Relaxed structures: Mg4HfN4

One point defect at a time was put into Mg4HfN4: Hf-on-Mg antisite (site 1 of 2); N interstitial; Mg interstitial. The perfect cell has 36 atoms. Its lattice was held, and the atoms relaxed.

A neutral Hf-on-Mg antisite (site 1 of 2) in Mg4HfN4 (P-43m), 36-atom cell, spin-polarized, relaxed in PBEsol (VASP):
{"group": "I-42m", "cell": {"a": 9.77, "c": 9.77}, "sites": [["Hf", "2a", 0, 0, 0], ["Hf", "8i", 0.2466, 0.2466, 0.4946], ["Mg", "2b", 0, 0, 0.5], ["Mg", "4c", 0, 0.5, 0], ["Mg", "4d", 0, 0.5, 0.25], ["Mg", "4e", 0, 0, 0.2615], ["Mg", "16j", 0.0051, 0.2503, 0.7507], ["N", "8i", 0.1222, 0.1222, 0.1235], ["N", "8i", 0.1238, 0.1238, 0.6236], ["N", "16j", 0.1218, 0.3744, 0.3726]]}

A neutral N interstitial in Mg4HfN4 (P-43m), 36-atom cell, spin-polarized, relaxed in PBEsol (VASP):
37
Lattice="4.8849 4.8849 4.8849 -4.8849 4.8849 -4.8849 -4.8849 -4.8849 4.8849" pbc="T T T"
N -6.058 3.665 -3.65
N -3.268 3.025 -1.617
N -6.075 1.236 -1.231
N -3.923 3.937 -0.962
Mg -2.362 0.04 -0.034
Mg -4.958 2.478 0.073
Mg -2.474 5 0.074
N -8.534 1.181 1.225
N -3.653 1.236 1.19
N -1.235 3.665 1.174
Mg -4.9 -0.026 2.36
Hf -7.319 2.437 2.434
Hf -2.431 2.436 2.437
Mg 0.034 4.925 2.362
Hf -2.437 7.321 2.431
Mg -0.074 0.116 2.474
Mg -4.73 4.732 2.496
N -3.726 -1.285 3.597
N -6.109 1.181 3.649
N 1.286 3.734 3.598
N -1.244 1.243 3.717
N -3.597 3.6 3.726
Mg -2.496 -0.153 4.73
Mg 0.152 2.498 4.733
Mg -4.935 -0.09 4.79
Mg 0.092 4.939 4.793
Mg -4.891 -2.518 4.859
Mg -4.859 2.367 4.891
Mg -4.79 4.795 4.935
Mg -2.36 4.859 4.9
Mg -0.148 0.14 5.033
N -3.653 1.052 5.91
N -1.045 3.652 5.93
N -1.252 -1.176 6.137
N 1.168 1.243 6.129
Hf -2.08 2.065 6.965
N -1.025 1.052 8.537

A neutral Mg interstitial in Mg4HfN4 (P-43m), 36-atom cell, relaxed in PBEsol (VASP):
37
Lattice="4.8849 4.8849 4.8849 -4.8849 4.8849 -4.8849 -4.8849 -4.8849 4.8849" pbc="T T T"
Mg -4.639 4.855 -4.62
N -5.959 3.71 -3.537
N -3.517 6.119 -3.498
Hf -2.897 3.264 -2.878
Hf -7.194 2.538 -2.405
N -5.954 1.345 -1.244
N -1.244 6.349 -1.226
N -3.746 3.95 -1.021
N -0.854 1.151 -0.835
Mg -2.317 2.487 -0.261
Mg -7.176 0.248 -0.119
Mg -4.683 0.229 -0.036
Mg -5.05 2.658 0.038
Mg 0.018 7.219 0.037
Mg -2.272 5.172 0.078
Mg 0.291 2.663 0.309
N -5.925 -0.935 1.157
N -3.542 1.423 1.151
N -1.308 3.664 1.272
N 1.315 6.376 1.334
Mg 0.061 5.036 2.247
Hf 2.471 2.599 2.489
Mg -5.165 -2.398 2.587
Mg -0.137 0.248 2.613
Mg -4.826 0.287 2.632
Hf -2.424 2.538 2.594
Mg -4.88 4.714 2.665
N -3.631 -1.22 3.596
N 1.252 3.845 3.641
N -1.263 1.345 3.834
N -3.556 3.71 3.829
Mg 0.019 2.658 4.738
Mg 2.646 4.714 4.908
Mg -2.657 0.151 4.965
Mg -0.054 0.229 5.105
N -1.263 -1.04 6.155
N 1.132 1.423 6.246
